Relaxed surfaces of HfN (Fm-3m)

Miller indices refer to the conventional cell with roughly a = 4.5 Å. A slab's termination, or an adsorbate's site, needn't be the most stable one. Unless it was free, the lattice is the bulk crystal's, which may come from another functional.

A (100) slab with H added as an adsorbate (HHf16N16), relaxed in RPBE with the first 16 atoms held:
33
Lattice="6.4688 0 0 0 6.4688 0 0 0 21.8612" pbc="T T F"
N 1.617 1.617 6.19
N 4.852 1.617 6.19
N 1.617 4.852 6.19
N 4.852 4.852 6.19
Hf 0 0 6.359
Hf 3.234 0 6.359
Hf 0 3.234 6.359
Hf 3.234 3.234 6.359
N 0 0 8.507
N 3.234 0 8.507
N 0 3.234 8.507
N 3.234 3.234 8.507
Hf 1.617 1.617 8.561
Hf 4.852 1.617 8.561
Hf 1.617 4.852 8.561
Hf 4.852 4.852 8.561
Hf 0.021 0.021 10.787
Hf 3.214 0.021 10.787
Hf 0.021 3.214 10.787
Hf 3.214 3.214 10.787
N 1.617 1.617 10.862
N 4.852 1.617 10.863
N 1.617 4.852 10.863
N 4.852 4.852 10.872
Hf 4.851 1.617 13.006
Hf 1.617 4.851 13.006
Hf 4.852 4.852 12.98
N 3.243 3.243 13.121
N 6.46 3.243 13.121
N 3.243 6.46 13.121
N 6.46 6.46 13.121
Hf 1.617 1.617 13.241
H 1.617 1.617 15.15

A (100) slab with H added as an adsorbate (HHf16N16), relaxed in RPBE with the first 16 atoms held:
33
Lattice="6.4688 0 0 0 6.4688 0 0 0 21.8612" pbc="T T F"
N 1.617 1.617 6.19
N 4.852 1.617 6.19
N 1.617 4.852 6.19
N 4.852 4.852 6.19
Hf 0 0 6.359
Hf 3.234 0 6.359
Hf 0 3.234 6.359
Hf 3.234 3.234 6.359
N 0 0 8.507
N 3.234 0 8.507
N 0 3.234 8.507
N 3.234 3.234 8.507
Hf 1.617 1.617 8.561
Hf 4.852 1.617 8.561
Hf 1.617 4.852 8.561
Hf 4.852 4.852 8.561
Hf 0.018 0 10.763
Hf 3.217 0 10.763
Hf 0.031 3.234 10.793
Hf 3.203 3.234 10.793
N 1.617 1.616 10.937
N 4.852 1.62 10.852
N 4.852 4.848 10.852
N 1.617 4.853 10.937
N 3.325 0 12.997
N 6.378 0 12.997
Hf 4.852 1.629 12.971
Hf 4.852 4.84 12.971
Hf 1.617 1.545 13.152
N 0.002 3.234 13.186
N 3.232 3.234 13.186
Hf 1.617 4.923 13.152
H 1.617 0 14.703

A (100) slab with OH added as an adsorbate (HHf16N16O), relaxed in RPBE with the first 16 atoms held:
34
Lattice="6.4688 0 0 0 6.4688 0 0 0 21.8612" pbc="T T F"
N 1.617 1.617 6.19
N 4.852 1.617 6.19
N 1.617 4.852 6.19
N 4.852 4.852 6.19
Hf 0 0 6.359
Hf 3.234 0 6.359
Hf 0 3.234 6.359
Hf 3.234 3.234 6.359
N 0 0 8.507
N 3.234 0 8.507
N 0 3.234 8.507
N 3.234 3.234 8.507
Hf 1.617 1.617 8.561
Hf 4.852 1.617 8.561
Hf 1.617 4.852 8.561
Hf 4.852 4.852 8.561
Hf 0.021 0.02 10.764
Hf 3.213 0.021 10.767
N 4.852 1.617 10.849
Hf 0.022 3.212 10.771
Hf 3.214 3.213 10.764
N 1.618 4.851 10.849
N 1.617 1.617 10.922
N 4.852 4.851 10.889
Hf 4.852 1.615 12.972
Hf 1.619 4.851 12.973
Hf 4.852 4.85 12.976
N 3.245 3.243 13.098
N 6.464 3.239 13.122
N 3.244 6.46 13.11
N 6.46 6.458 13.099
Hf 1.62 1.614 13.332
O 1.658 1.58 15.332
H 1.166 2.004 16.045

A (100) slab with OH added as an adsorbate (HHf16N16O), relaxed in RPBE with the first 16 atoms held:
34
Lattice="6.4688 0 0 0 6.4688 0 0 0 21.8612" pbc="T T F"
N 1.617 1.617 6.19
N 4.852 1.617 6.19
N 1.617 4.852 6.19
N 4.852 4.852 6.19
Hf 0 0 6.359
Hf 3.234 0 6.359
Hf 0 3.234 6.359
Hf 3.234 3.234 6.359
N 0 0 8.507
N 3.234 0 8.507
N 0 3.234 8.507
N 3.234 3.234 8.507
Hf 1.617 1.617 8.561
Hf 4.852 1.617 8.561
Hf 1.617 4.852 8.561
Hf 4.852 4.852 8.561
Hf 0 0.021 10.748
Hf 3.234 0.033 10.785
Hf 0 3.214 10.754
Hf 3.234 3.2 10.794
N 1.611 1.617 10.939
N 4.858 1.617 10.939
N 1.624 4.852 10.851
N 4.845 4.852 10.851
N 0 3.335 12.991
Hf 1.627 4.853 12.96
Hf 4.842 4.853 12.96
N 0 6.38 12.976
N 3.234 0.014 13.188
Hf 1.558 1.609 13.161
Hf 4.91 1.609 13.161
N 3.234 3.22 13.2
O 0 1.542 14.925
H 0 2.372 15.434
